Relaxed structures from a DFT study of an O vacancy in amorphous InGaZnO4 of low density (5.53 g/cm³)

They can include metastable forms and reference structures, such as a clean host or a free molecule. Learned potentials proposed many of the starting structures, and made any amorphous part.

A periodic cell (Ga24In24O95Zn24, charge +2), relaxed in r2SCAN:
167
Lattice="13.19 0 0 0 13.19 0 0 0 13.19" pbc="T T T"
O 5.996 11.178 0.013
O 1.711 3.67 0.079
In 8 4.782 0.114
Zn 8.365 7.712 0.205
In 11.387 4.733 0.336
O 11.349 11.729 0.345
O 5.501 1.039 0.418
Zn 12.888 7.777 0.395
Ga 3.111 7.234 0.493
O 0.363 0.779 0.589
Ga 5.722 9.462 0.578
Zn 9.466 12.595 0.597
O 9.954 1.283 0.671
O 4.513 3.967 0.693
O 9.65 9.009 0.68
O 7.416 2.981 1.174
O 4.564 8.113 1.169
Zn 11.79 1.209 1.467
O 9.733 4.713 1.631
O 7.601 6.414 1.569
O 0.715 11.214 1.608
Zn 1.381 4.473 1.808
O 2.392 6.246 1.847
O 3.356 12.559 1.812
O 12.716 4.672 2.014
Ga 12.114 11.292 1.97
Zn 1.496 13.034 1.998
O 8.808 11.638 2.096
In 6.407 1.405 2.224
In 9.232 2.692 2.225
O 6.693 9.226 2.241
O 13.12 7.836 2.277
Ga 4.171 3.976 2.486
In 5.932 7.162 2.629
In 9.054 9.624 2.588
O 11.65 12.828 2.935
O 11.212 2.429 2.992
O 2.522 3.612 3.118
Ga 1.402 7.127 3.136
O 11.222 10.158 3.12
O 6.092 12.765 3.188
O 5.108 5.367 3.266
In 9.129 5.937 3.325
O 5.382 2.81 3.429
Ga 4.298 12.368 3.361
O 8.203 1.293 3.537
O 9.756 7.891 3.482
Zn 11.678 8.253 3.507
O 0.917 0.873 3.55
Ga 11.968 4.055 3.566
O 8.269 3.91 3.904
Ga 6.058 9.948 3.869
In 8.089 12.425 3.85
Zn 12.274 1.102 4.109
O 4.423 10.708 4.119
Ga 6.502 4.489 4.173
O 10.897 5.296 4.312
O 2.174 8.336 4.314
O 3.71 0.555 4.41
O 0.937 5.887 4.501
O 7.252 6.268 4.468
O 7.71 10.395 4.478
Zn 11.158 11.589 4.467
O 5.425 8.314 4.562
Zn 1.589 4.088 4.745
Ga 2.011 0.949 4.945
O 12.936 3.341 5.053
Zn 8.368 2.492 5.185
Zn 3.598 9.217 5.213
In 4.746 2.091 5.344
O 12.361 7.996 5.406
O 9.472 12.007 5.423
Zn 11.86 6.121 5.733
Ga 6.542 7.421 5.746
Zn 1.162 7.451 5.679
O 6.154 3.624 5.822
O 11.778 1.02 5.945
O 2.554 2.61 5.881
O 12.1 11.2 6.071
O 1.791 12.942 6.316
O 7.899 8.383 6.519
O 8.667 1.535 6.728
Ga 12.199 2.686 6.665
In 8.357 10.512 6.668
In 10.214 0.078 6.94
In 12.076 9.317 6.924
O 4.964 0.899 6.998
O 10.234 6.179 6.985
O 5.554 6.633 7.038
Zn 5.82 4.831 7.237
O 3.53 9.466 7.167
O 6.534 11.32 7.208
O 12.786 5.31 7.4
In 0.172 12.174 7.378
Ga 9.174 7.525 7.497
O 1.237 7.564 7.542
Ga 2.039 2.871 7.697
O 10.746 3.268 7.66
O 10.106 9.27 7.687
In 3.292 13.058 7.765
O 0.326 2.279 7.946
Ga 11.088 5.007 8.139
O 0.424 10.117 8.148
Zn 7.054 12.909 8.079
O 2.334 4.591 8.161
Ga 2.107 9.05 8.225
Zn 5.197 10.308 8.226
O 8.994 12.125 8.264
Ga 1.074 5.925 8.381
O 11.722 13.024 8.472
Zn 5.291 2.048 8.56
In 8.672 2.462 8.629
O 3.186 1.85 8.8
Zn 5.016 7.43 8.787
O 5.359 3.961 8.86
O 4.015 11.637 9.025
O 1.42 12.795 9.046
O 6.932 1.298 9.062
O 8.263 4.378 9.273
O 9.007 7.408 9.302
O 5.991 8.983 9.32
O 3.292 6.797 9.434
In 13.064 0.991 9.638
Zn 3.73 4.911 9.574
Ga 10.111 8.998 9.645
O 11.805 8.141 9.826
O 11.176 5.258 9.936
O 9.599 1.402 10.115
Ga 6.629 4.615 10.139
O 6.053 6.314 10.085
O 1.943 9.104 10.098
In 10.113 12.528 10.087
O 0.797 6.316 10.215
In 13.069 9.821 10.34
O 11.104 10.637 10.257
Zn 9.373 5.359 10.641
In 7.307 7.905 10.597
In 2.671 11.725 10.589
Ga 2.938 1.872 10.672
Ga 12.215 6.555 10.703
Ga 2.279 7.344 10.904
O 1.115 1.998 10.992
O 3.668 3.525 11.023
O 8.904 9.393 10.991
O 11.752 0.482 11.219
O 3.504 0.336 11.434
O 0.731 11.46 11.452
O 6.709 3.932 11.808
In 10.357 2.077 11.9
O 8.387 6.422 11.937
O 9.079 11.913 11.976
Zn 7.582 10.687 12.095
O 9.74 4.05 12.187
O 3.244 6.158 12.177
In 10.521 10.123 12.367
O 3.262 10.888 12.448
O 12.079 6.396 12.523
O 6.879 8.781 12.53
O 12.565 9.343 12.465
Zn 12.758 12.633 12.484
Ga 3.272 4.362 12.598
Ga 0.61 2.331 12.735
O 1.802 8.173 12.747
Zn 5.833 2.714 12.877
O 12.078 2.87 12.899
In 1.405 10.232 13.121
In 4.397 12.548 13.158

A periodic cell (Ga24In24O95Zn24, charge +2), relaxed in HSE06:
167
Lattice="13.19 0 0 0 13.19 0 0 0 13.19" pbc="T T T"
O 1.695 3.672 0.076
In 8 4.779 0.115
Zn 8.383 7.708 0.192
In 11.384 4.721 0.341
O 11.355 11.724 0.344
O 5.553 1.012 0.412
Zn 12.878 7.778 0.394
Ga 3.118 7.242 0.489
O 0.353 0.785 0.585
Ga 5.744 9.445 0.569
Zn 9.471 12.586 0.588
O 9.953 1.281 0.666
O 4.489 3.93 0.69
O 9.659 9.019 0.666
O 7.42 2.986 1.185
O 4.589 8.096 1.153
Zn 11.781 1.199 1.472
O 9.733 4.707 1.634
O 7.612 6.411 1.565
O 0.719 11.216 1.587
Zn 1.381 4.497 1.802
O 2.384 6.274 1.842
O 3.374 12.587 1.813
O 12.707 4.658 2.01
Ga 12.123 11.295 1.967
Zn 1.501 13.038 1.993
O 8.817 11.628 2.099
In 6.412 1.412 2.227
In 9.23 2.694 2.217
O 6.705 9.216 2.233
O 13.12 7.84 2.277
Ga 4.178 3.962 2.485
In 5.947 7.153 2.617
In 9.073 9.623 2.566
O 11.667 12.829 2.934
O 11.203 2.438 2.986
O 2.525 3.634 3.111
Ga 1.404 7.145 3.138
O 11.229 10.166 3.117
O 5.139 5.351 3.229
O 6.1 12.784 3.193
In 9.122 5.938 3.313
O 5.369 2.788 3.427
Ga 4.311 12.375 3.361
O 8.221 1.282 3.52
O 9.752 7.891 3.45
Zn 11.678 8.257 3.506
O 0.928 0.857 3.57
Ga 11.954 4.064 3.563
In 8.088 12.419 3.835
O 8.262 3.9 3.913
Ga 6.06 9.934 3.852
Zn 12.281 1.121 4.105
O 4.433 10.706 4.093
Ga 6.505 4.486 4.18
O 10.884 5.308 4.3
O 2.16 8.348 4.325
O 3.712 0.534 4.435
O 0.947 5.891 4.482
O 7.257 6.264 4.463
O 5.436 8.306 4.544
O 7.692 10.414 4.478
Zn 11.16 11.6 4.463
Zn 1.575 4.081 4.732
Ga 2.015 0.918 4.964
O 12.914 3.352 5.053
Zn 8.413 2.463 5.169
Zn 3.589 9.238 5.209
In 4.719 2.099 5.34
O 12.346 7.997 5.42
O 9.464 12.004 5.423
Zn 11.808 6.133 5.746
Zn 1.147 7.431 5.677
Ga 6.552 7.426 5.734
O 6.076 3.654 5.811
O 11.735 1.044 5.926
O 2.536 2.595 5.882
O 12.116 11.221 6.066
O 1.792 12.932 6.346
O 7.912 8.394 6.497
In 8.341 10.517 6.647
O 8.698 1.549 6.741
Ga 12.185 2.684 6.665
In 10.217 0.07 6.937
In 12.062 9.346 6.898
O 4.93 0.926 6.998
O 10.204 6.171 6.999
O 5.573 6.658 7.039
Zn 5.777 4.849 7.237
O 3.514 9.491 7.17
O 6.551 11.31 7.253
O 12.767 5.34 7.409
In 0.183 12.155 7.401
O 1.279 7.543 7.536
Ga 9.175 7.544 7.492
Ga 2.029 2.864 7.696
O 10.755 3.276 7.675
O 10.119 9.276 7.681
In 3.292 13.069 7.781
O 0.316 2.278 7.941
Ga 11.08 5.011 8.149
O 0.406 10.1 8.14
Zn 7.091 12.885 8.134
O 2.311 4.583 8.162
Ga 2.097 9.046 8.219
Zn 5.186 10.312 8.258
O 9.018 12.13 8.271
Ga 1.063 5.924 8.384
O 11.736 13.03 8.456
Zn 5.301 2.053 8.55
In 8.677 2.444 8.645
O 3.17 1.851 8.807
Zn 5.032 7.424 8.808
O 5.359 3.967 8.867
O 4.001 11.658 9.042
O 6.936 1.298 9.063
O 1.413 12.8 9.057
O 8.265 4.344 9.298
O 8.998 7.444 9.287
O 5.982 8.988 9.357
O 3.31 6.782 9.459
In 13.065 0.995 9.629
Zn 3.708 4.891 9.575
Ga 10.118 9 9.645
O 11.169 5.271 9.941
O 11.799 8.142 9.862
O 9.603 1.392 10.128
Ga 6.632 4.611 10.147
O 6.092 6.315 10.084
O 1.921 9.083 10.085
In 10.134 12.528 10.086
O 0.792 6.316 10.215
In 13.069 9.808 10.345
O 11.114 10.639 10.257
In 7.322 7.906 10.595
In 2.67 11.76 10.605
Ga 2.926 1.873 10.675
Zn 9.376 5.313 10.664
Ga 12.214 6.551 10.716
Ga 2.278 7.339 10.901
O 1.107 1.986 10.995
O 3.649 3.521 11.03
O 8.922 9.392 10.996
O 11.761 0.483 11.204
O 3.509 0.352 11.447
O 0.733 11.446 11.442
O 6.702 3.944 11.821
In 10.359 2.065 11.904
O 8.401 6.408 11.94
O 9.091 11.906 11.966
Zn 7.583 10.686 12.076
O 9.736 4.026 12.21
O 3.228 6.151 12.19
In 10.529 10.127 12.358
O 12.08 6.378 12.534
O 6.897 8.774 12.521
O 12.57 9.346 12.467
O 3.248 10.923 12.45
Zn 12.761 12.631 12.474
Ga 3.257 4.357 12.602
Ga 0.599 2.334 12.732
O 1.826 8.191 12.74
Zn 5.834 2.71 12.887
O 12.072 2.877 12.876
In 1.408 10.234 13.107
O 5.984 11.158 13.183
In 4.411 12.55 13.163

A periodic cell (Ga24In24O95Zn24, charge +2), relaxed in r2SCAN:
167
Lattice="13.19 0 0 0 13.19 0 0 0 13.19" pbc="T T T"
O 1.617 3.714 0.05
Zn 8.553 7.63 0.15
O 5.75 0.889 0.157
In 7.938 4.782 0.171
O 5.81 11.143 0.241
O 11.357 11.57 0.288
O 0.343 0.733 0.544
In 11.391 4.689 0.455
Ga 3.159 7.192 0.509
O 4.406 3.605 0.633
Zn 12.132 7.94 0.579
O 10.053 8.747 0.598
O 9.95 1.209 0.709
Ga 5.81 9.373 0.654
Zn 9.621 12.518 0.654
O 4.701 7.982 1.138
O 7.409 3.001 1.16
Zn 11.797 1.253 1.455
O 7.701 6.448 1.514
O 0.716 11.161 1.6
Zn 1.402 4.531 1.794
O 9.769 4.668 1.793
O 3.335 12.75 1.817
O 2.308 6.339 1.868
Ga 12.115 11.237 1.948
O 8.673 11.442 1.932
Zn 1.436 13.016 1.981
In 6.464 1.237 2.066
O 12.73 4.733 2.103
O 12.949 7.876 2.303
O 6.792 9.151 2.281
In 9.178 2.676 2.381
Ga 4.236 3.742 2.438
In 9.105 9.498 2.456
In 5.994 7.066 2.638
O 11.592 12.802 2.853
O 11.23 2.428 3.007
O 5.273 5.156 3.006
O 2.545 3.627 3.076
Ga 1.283 7.226 3.102
O 11.157 10.157 3.122
O 8.227 1.06 3.196
O 6.064 12.652 3.162
O 5.379 2.536 3.323
Ga 4.267 12.345 3.336
In 9.117 5.899 3.423
O 0.835 0.863 3.547
O 9.738 7.853 3.487
Ga 11.905 4.059 3.583
Zn 11.63 8.274 3.654
In 8.077 12.308 3.784
Ga 6.075 9.913 3.865
O 4.405 10.646 3.986
Zn 12.187 1.025 4.106
O 8.325 3.897 4.123
Ga 6.518 4.393 4.193
O 2.105 8.455 4.228
O 7.155 6.302 4.37
Zn 11.063 11.637 4.436
O 3.627 0.403 4.514
O 10.881 5.283 4.499
O 0.971 5.966 4.548
O 5.373 8.299 4.526
O 7.702 10.326 4.576
Zn 1.668 4.126 4.696
Ga 1.936 0.954 4.939
O 12.969 3.556 5.089
Zn 3.596 9.242 5.143
In 4.75 1.962 5.278
O 12.428 7.95 5.432
O 9.428 12.057 5.429
Zn 12.34 5.947 5.58
O 5.647 3.742 5.676
Ga 6.425 7.372 5.739
Zn 1.315 7.57 5.702
O 11.568 1.239 5.886
O 2.465 2.603 5.853
O 12.234 11.262 5.879
Zn 8.931 3.684 6.1
O 1.672 13.032 6.365
Ga 12.115 2.853 6.597
In 8.355 10.362 6.73
O 7.692 8.161 6.849
In 12.03 9.418 6.753
In 10.002 0.276 6.89
O 8.676 1.906 6.94
O 7.853 5.113 6.88
O 5.243 6.628 6.915
O 4.946 0.894 7.03
O 3.539 9.576 7.092
O 10.676 3.843 7.227
Zn 5.909 4.84 7.186
O 6.532 11.159 7.308
In 0.08 12.197 7.39
O 12.705 5.671 7.509
O 1.55 7.546 7.538
Ga 1.928 2.917 7.638
O 10.154 9.51 7.601
In 3.225 13.089 7.745
Ga 8.146 6.611 7.835
O 0.169 2.437 7.943
O 0.393 10.115 8.06
O 2.258 4.62 8.178
Ga 2.121 9.178 8.164
Zn 6.876 12.772 8.205
Ga 11.069 5.301 8.287
Zn 5.109 10.279 8.27
O 8.877 12.283 8.263
Ga 1.091 6.024 8.441
O 9.878 6.772 8.416
O 11.618 13.137 8.383
Zn 5.169 2.13 8.551
Zn 5.054 7.461 8.626
O 3.083 1.898 8.741
In 8.321 2.234 8.944
O 5.462 4.05 8.923
O 3.938 11.661 9.007
O 1.328 12.83 9.052
Ga 10.272 8.536 9.184
O 6.607 1.116 9.259
O 6.935 6.473 9.349
In 12.993 1.047 9.598
O 8.441 4.155 9.621
Zn 3.697 4.827 9.551
O 3.58 6.738 9.629
O 5.747 8.983 9.564
O 11.974 8.034 9.748
O 2.002 9.162 10.02
In 10.132 12.472 10.001
Ga 6.773 4.739 10.128
O 11.359 5.146 10.099
O 11.175 10.678 10.232
O 9.399 1.242 10.343
O 0.935 6.371 10.29
In 13.084 9.798 10.27
Ga 2.837 1.869 10.617
O 9.181 8.878 10.58
In 2.61 11.723 10.586
In 7.257 8.116 10.702
Ga 12.355 6.538 10.833
Zn 9.563 5.225 10.858
Ga 2.448 7.413 10.925
O 1.027 2.055 10.96
O 3.611 3.48 10.981
O 11.729 0.497 11.192
O 3.403 0.362 11.408
O 0.689 11.414 11.432
O 6.475 4.229 11.846
O 8.323 6.402 11.844
In 10.322 2.015 11.991
O 9.085 11.701 11.978
In 10.488 10 12.122
O 3.342 6.063 12.263
O 9.707 3.993 12.377
O 12.605 9.224 12.382
Zn 12.707 12.585 12.437
O 3.186 10.971 12.465
Ga 3.248 4.277 12.586
O 11.928 6.392 12.605
O 2.125 8.257 12.616
O 7.168 8.98 12.63
Zn 7.451 11.147 12.582
Ga 0.583 2.313 12.73
Zn 5.873 2.695 12.79
O 12.047 2.825 12.996
In 1.351 10.147 13.081
In 4.287 12.614 13.145

A periodic cell (Ga24In24O95Zn24, charge +2), relaxed in HSE06:
167
Lattice="13.19 0 0 0 13.19 0 0 0 13.19" pbc="T T T"
O 1.621 3.698 0.058
Zn 8.545 7.624 0.127
O 5.737 0.894 0.184
In 7.934 4.773 0.161
O 5.805 11.126 0.195
O 11.355 11.574 0.291
O 0.33 0.74 0.546
In 11.383 4.685 0.456
Ga 3.164 7.206 0.508
O 4.405 3.635 0.636
Zn 12.161 7.93 0.567
O 10.034 8.758 0.573
Ga 5.819 9.368 0.648
Zn 9.601 12.502 0.645
O 9.948 1.197 0.708
O 4.719 7.973 1.131
O 7.414 3.005 1.167
Zn 11.782 1.232 1.465
O 7.703 6.435 1.494
O 0.715 11.161 1.578
Zn 1.402 4.555 1.784
O 9.774 4.66 1.799
O 3.342 12.737 1.821
O 2.298 6.37 1.863
Ga 12.121 11.245 1.945
O 8.705 11.445 1.981
Zn 1.44 13.017 1.981
In 6.461 1.244 2.078
O 12.723 4.718 2.089
O 12.947 7.869 2.306
O 6.802 9.15 2.271
In 9.17 2.677 2.39
Ga 4.242 3.753 2.442
In 9.136 9.502 2.429
In 6.012 7.059 2.621
O 11.617 12.801 2.867
O 11.221 2.431 3.005
O 5.299 5.154 3.005
O 2.552 3.672 3.074
Ga 1.285 7.243 3.11
O 11.172 10.162 3.118
O 8.222 1.061 3.19
O 6.07 12.656 3.16
O 5.348 2.517 3.314
Ga 4.277 12.347 3.339
In 9.127 5.901 3.409
O 9.735 7.856 3.454
O 0.852 0.853 3.565
Ga 11.896 4.065 3.571
Zn 11.63 8.276 3.654
In 8.071 12.314 3.796
Ga 6.08 9.901 3.854
O 4.42 10.647 3.983
Zn 12.201 1.048 4.106
O 8.33 3.902 4.125
Ga 6.535 4.415 4.205
O 2.1 8.464 4.242
O 7.171 6.309 4.355
Zn 11.065 11.637 4.436
O 3.634 0.395 4.523
O 10.888 5.304 4.473
O 0.959 5.978 4.545
O 5.381 8.289 4.508
O 7.674 10.347 4.602
Zn 1.655 4.126 4.69
Ga 1.945 0.929 4.957
O 12.954 3.561 5.08
Zn 3.596 9.259 5.141
In 4.733 1.974 5.268
O 12.413 7.973 5.446
O 9.423 12.058 5.432
Zn 12.332 5.958 5.576
O 5.642 3.741 5.658
Ga 6.425 7.367 5.724
Zn 1.294 7.573 5.704
O 11.565 1.244 5.885
O 2.448 2.593 5.856
O 12.22 11.28 5.904
Zn 8.928 3.672 6.118
O 1.684 13.012 6.383
Ga 12.114 2.853 6.592
In 8.342 10.325 6.712
O 7.698 8.145 6.829
In 12.015 9.439 6.754
In 10.02 0.265 6.89
O 7.841 5.108 6.869
O 5.258 6.63 6.911
O 4.907 0.927 7.02
O 8.715 1.899 6.977
O 3.53 9.576 7.103
O 10.691 3.863 7.209
Zn 5.898 4.834 7.178
O 6.575 11.137 7.377
In 0.092 12.19 7.406
O 12.7 5.695 7.51
O 1.563 7.539 7.536
Ga 1.925 2.913 7.641
O 10.144 9.502 7.598
Ga 8.137 6.6 7.824
In 3.228 13.101 7.757
O 0.165 2.444 7.942
O 0.381 10.109 8.059
O 2.242 4.616 8.18
Ga 2.109 9.173 8.166
Ga 11.073 5.307 8.281
Zn 5.1 10.282 8.295
O 8.923 12.316 8.294
Zn 6.943 12.745 8.263
Ga 1.087 6.028 8.44
O 9.868 6.764 8.402
O 11.643 13.145 8.381
Zn 5.176 2.122 8.55
Zn 5.044 7.445 8.632
O 3.072 1.9 8.753
O 5.455 4.047 8.919
In 8.338 2.202 8.97
O 3.916 11.668 9.013
O 1.327 12.844 9.057
Ga 10.258 8.515 9.175
O 6.614 1.114 9.258
O 6.945 6.456 9.344
Zn 3.683 4.818 9.549
In 13.003 1.058 9.594
O 8.43 4.127 9.614
O 3.576 6.729 9.645
O 5.757 8.962 9.562
O 11.952 8.038 9.772
O 1.973 9.14 10.015
In 10.167 12.488 10.011
Ga 6.772 4.723 10.119
O 11.348 5.152 10.09
O 0.922 6.373 10.286
In 13.079 9.791 10.276
O 11.19 10.697 10.257
O 9.4 1.233 10.382
Ga 2.831 1.877 10.626
O 9.171 8.882 10.562
In 2.605 11.764 10.596
In 7.265 8.097 10.685
Ga 12.345 6.53 10.833
Zn 9.552 5.192 10.852
Ga 2.435 7.411 10.927
O 1.026 2.047 10.969
O 3.6 3.485 10.991
O 11.742 0.513 11.181
O 3.415 0.378 11.417
O 0.692 11.408 11.422
O 6.489 4.217 11.838
O 8.32 6.391 11.83
In 10.325 2.012 12.011
O 9.083 11.687 11.98
In 10.498 10.006 12.12
O 3.311 6.067 12.272
O 9.701 3.986 12.386
O 12.614 9.232 12.386
Zn 12.705 12.583 12.428
O 3.173 11.005 12.458
Zn 7.428 11.096 12.491
Ga 3.237 4.282 12.591
O 11.929 6.378 12.605
O 2.148 8.28 12.614
O 7.151 8.966 12.603
Ga 0.571 2.315 12.734
Zn 5.862 2.702 12.81
O 12.04 2.839 12.978
In 1.36 10.159 13.066
In 4.295 12.614 13.155

A periodic cell (Ga24In24O95Zn24, charge +2), relaxed in r2SCAN:
167
Lattice="13.19 0 0 0 13.19 0 0 0 13.19" pbc="T T T"
O 1.658 8.445 0.017
O 1.614 3.646 0.112
In 7.961 4.793 0.131
Zn 8.374 7.666 0.139
O 5.587 1.083 0.189
In 1.78 10.476 0.25
O 5.896 11.236 0.309
O 11.433 11.351 0.282
Zn 12.985 7.753 0.427
O 0.338 0.649 0.538
O 9.769 8.861 0.528
O 4.376 3.959 0.61
In 11.417 4.675 0.566
Ga 2.978 7.315 0.593
Ga 5.73 9.429 0.572
Zn 9.699 12.413 0.602
O 9.931 1.132 0.726
O 7.411 3.02 1.121
O 4.592 8.057 1.068
O 7.592 6.425 1.44
Zn 11.777 1.199 1.489
O 3.247 12.519 1.698
Zn 1.343 4.465 1.842
O 9.727 4.681 1.795
O 0.727 11.205 1.827
O 2.333 6.248 1.921
O 8.689 11.457 1.925
Ga 12.098 11.199 2.002
In 6.444 1.293 2.052
Zn 1.405 13.096 2.062
O 12.708 4.694 2.25
O 6.738 9.134 2.181
O 13.013 7.832 2.336
In 9.153 2.679 2.386
Ga 4.165 3.849 2.425
In 9.091 9.495 2.444
In 5.928 7.065 2.561
O 11.544 12.761 2.881
O 11.173 2.389 3.05
O 2.511 3.571 3.109
O 5.169 5.223 3.104
O 6.016 12.693 3.111
O 8.164 1.104 3.226
Ga 1.318 7.163 3.164
O 11.138 10.124 3.161
O 5.331 2.608 3.253
Ga 4.228 12.323 3.258
O 9.746 7.822 3.444
In 9.111 5.881 3.452
O 0.762 0.906 3.59
Zn 11.643 8.255 3.627
Ga 11.874 3.982 3.693
In 8.071 12.334 3.735
Ga 6.05 9.904 3.762
O 4.393 10.646 3.957
O 8.295 3.882 4.102
Zn 12.097 0.965 4.151
Ga 6.486 4.383 4.17
O 2.151 8.429 4.231
O 7.149 6.288 4.301
O 3.542 0.434 4.36
O 5.362 8.287 4.435
O 7.684 10.315 4.459
Zn 11.07 11.516 4.54
O 10.819 5.204 4.592
O 0.978 5.954 4.619
Zn 1.645 4.119 4.731
Ga 1.89 0.968 4.962
Zn 3.638 9.205 5.135
In 4.694 1.943 5.194
O 12.96 3.511 5.161
O 12.44 7.985 5.433
O 9.392 12.058 5.41
Zn 12.302 6.003 5.544
O 5.648 3.671 5.649
Ga 6.374 7.328 5.647
Zn 1.291 7.629 5.714
O 11.569 1.224 5.945
O 2.456 2.596 5.865
O 12.223 11.179 6.005
Zn 8.934 3.648 6.088
O 1.668 13.066 6.407
In 8.308 10.296 6.572
Ga 12.089 2.852 6.672
O 7.818 5.057 6.819
O 5.203 6.564 6.816
O 7.615 8.125 6.763
In 10.01 0.23 6.915
O 8.698 1.885 6.932
O 4.867 0.891 6.968
In 12.124 9.321 6.96
Zn 5.88 4.795 7.138
O 3.694 9.438 7.091
O 6.579 11.205 7.249
O 10.659 3.811 7.368
O 12.683 5.628 7.449
O 10.047 9.569 7.415
In 0.089 12.21 7.434
O 1.585 7.576 7.547
Ga 1.917 2.909 7.645
Ga 8.095 6.576 7.731
In 3.204 13.111 7.803
O 0.17 2.436 7.991
O 2.224 4.628 8.149
O 0.668 10.241 8.099
Ga 2.251 9.193 8.178
Zn 5.176 10.315 8.218
Zn 6.98 12.766 8.209
Ga 11.068 5.362 8.295
O 9.83 6.769 8.251
Ga 1.032 6.032 8.358
O 8.922 12.363 8.365
O 11.642 13.146 8.433
Zn 5.211 2.097 8.465
Zn 5.073 7.479 8.487
O 3.093 1.933 8.776
In 8.385 2.236 8.94
O 5.489 4 8.886
O 12.034 8.363 8.907
Ga 10.201 8.523 8.937
O 3.839 11.559 8.958
O 6.643 1.123 9.216
O 1.325 12.865 9.156
O 6.933 6.458 9.264
Zn 3.72 4.734 9.445
O 5.774 8.972 9.461
In 12.977 1.079 9.644
O 8.471 4.168 9.615
O 3.733 6.629 9.585
Ga 6.788 4.745 10.073
O 11.326 5.493 10.13
O 2.101 9.04 10.075
In 10.164 12.497 10.074
O 0.884 6.435 10.183
In 13.125 9.717 10.204
O 9.449 1.293 10.386
O 9.217 8.868 10.409
O 11.351 10.821 10.417
Ga 2.817 1.908 10.65
In 7.273 8.111 10.601
In 2.57 11.699 10.586
Ga 2.487 7.292 10.714
Zn 9.55 5.275 10.85
O 1.009 2.109 10.993
O 3.558 3.552 11.021
Ga 12.426 6.655 11.045
O 11.766 0.514 11.272
O 3.354 0.356 11.399
O 0.774 11.164 11.647
O 12.259 8.432 11.733
O 6.485 4.288 11.802
O 8.299 6.452 11.795
In 10.449 9.827 12.027
O 9.127 11.662 11.954
In 10.325 2.03 12.063
O 3.014 6.274 12.246
O 9.775 4.054 12.373
O 3.451 10.913 12.356
Zn 12.68 12.441 12.391
O 7.027 9.016 12.493
Ga 3.107 4.424 12.566
Zn 7.51 11.087 12.586
Ga 0.553 2.258 12.772
Zn 5.752 2.873 12.811
O 12.529 6.057 12.779
O 12.032 2.769 13.147
In 4.372 12.664 13.083
